Relaxed surfaces of GeCrW (I4/mmm)

Miller indices refer to the conventional cell with roughly a = 3.0 Å, c = 19.8 Å. A slab's termination, or an adsorbate's site, needn't be the most stable one. Unless it was free, the lattice is the bulk crystal's, which may come from another functional.

A (001) slab (4 Cr, 4 Ge and 4 W atoms, net moment 0.5 μB), relaxed in RPBE:
12
Lattice="3.0781 0 0 0 3.0781 0 0 0 32.075" pbc="T T F"
Ge 1.539 1.539 7.354
Cr 0 0 8.824
W 1.539 1.539 10.215
W 0 0 11.916
Cr 1.539 1.539 13.347
Ge 0 0 14.779
Ge 0 0 17.296
Cr 1.539 1.539 18.728
W 0 0 20.159
W 1.539 1.539 21.86
Cr 0 0 23.251
Ge 1.539 1.539 24.721

A (001) slab with CO added as an adsorbate (1 C, 16 Cr, 16 Ge, 1 O and 16 W atoms), relaxed in RPBE with the first 24 atoms held:
50
Lattice="6.1562 0 0 0 6.1562 0 0 0 32.075" pbc="T T F"
Ge 1.539 1.539 6.102
Ge 4.617 1.539 6.102
Ge 1.539 4.617 6.102
Ge 4.617 4.617 6.102
Cr 0 0 7.573
Cr 3.078 0 7.573
Cr 0 3.078 7.573
Cr 3.078 3.078 7.573
W 1.539 1.539 8.963
W 4.617 1.539 8.963
W 1.539 4.617 8.963
W 4.617 4.617 8.963
W 0 0 10.664
W 3.078 0 10.664
W 0 3.078 10.664
W 3.078 3.078 10.664
Cr 1.539 1.539 12.095
Cr 4.617 1.539 12.095
Cr 1.539 4.617 12.095
Cr 4.617 4.617 12.095
Ge 0 0 13.528
Ge 3.078 0 13.528
Ge 0 3.078 13.528
Ge 3.078 3.078 13.528
Ge 0 3.078 16.036
Ge 3.078 3.078 16.036
Ge 0 6.156 16.035
Ge 3.078 6.156 16.035
Cr 1.539 1.538 17.472
Cr 4.617 1.538 17.477
Cr 1.539 4.617 17.476
Cr 4.617 4.617 17.471
W 0 3.078 18.898
W 3.078 3.078 18.898
W 0 6.155 18.898
W 3.078 6.155 18.898
W 1.539 1.538 20.576
W 4.617 1.538 20.617
W 1.539 4.617 20.617
W 4.617 4.617 20.578
Cr 0 -0.001 21.993
Cr 3.078 -0.001 21.993
Cr 0 3.077 21.992
Cr 3.078 3.077 21.992
Ge 1.539 1.537 23.346
Ge 4.617 4.618 23.35
Ge 4.617 1.537 23.593
Ge 1.539 4.619 23.59
C 1.539 1.692 27.578
O 1.539 2.652 28.193

A (001) slab with CO added as an adsorbate (1 C, 16 Cr, 16 Ge, 1 O and 16 W atoms, net moment 0.2 μB), relaxed in RPBE with the first 24 atoms held:
50
Lattice="6.1562 0 0 0 6.1562 0 0 0 32.075" pbc="T T F"
Ge 1.539 1.539 6.102
Ge 4.617 1.539 6.102
Ge 1.539 4.617 6.102
Ge 4.617 4.617 6.102
Cr 0 0 7.573
Cr 3.078 0 7.573
Cr 0 3.078 7.573
Cr 3.078 3.078 7.573
W 1.539 1.539 8.963
W 4.617 1.539 8.963
W 1.539 4.617 8.963
W 4.617 4.617 8.963
W 0 0 10.664
W 3.078 0 10.664
W 0 3.078 10.664
W 3.078 3.078 10.664
Cr 1.539 1.539 12.095
Cr 4.617 1.539 12.095
Cr 1.539 4.617 12.095
Cr 4.617 4.617 12.095
Ge 0 0 13.528
Ge 3.078 0 13.528
Ge 0 3.078 13.528
Ge 3.078 3.078 13.528
Ge 0.003 0 16.036
Ge 3.075 0 16.036
Ge 0.006 3.078 16.035
Ge 3.073 3.078 16.035
Cr 1.539 1.539 17.471
Cr 4.617 1.542 17.474
Cr 1.539 4.618 17.471
Cr 4.617 4.615 17.474
W 3.082 0 18.891
W 6.153 0 18.891
W 3.081 3.078 18.897
W 6.154 3.078 18.897
W 1.539 1.548 20.579
W 4.617 1.547 20.603
W 1.539 4.608 20.579
W 4.617 4.609 20.603
Cr 0.018 0 21.951
Cr 3.06 0 21.951
Cr 0.016 3.078 22.017
Cr 3.062 3.078 22.017
Ge 1.539 1.467 23.471
Ge 4.617 1.504 23.483
Ge 1.539 4.689 23.471
Ge 4.617 4.653 23.483
C 1.539 0 25.322
O 1.539 0 26.485
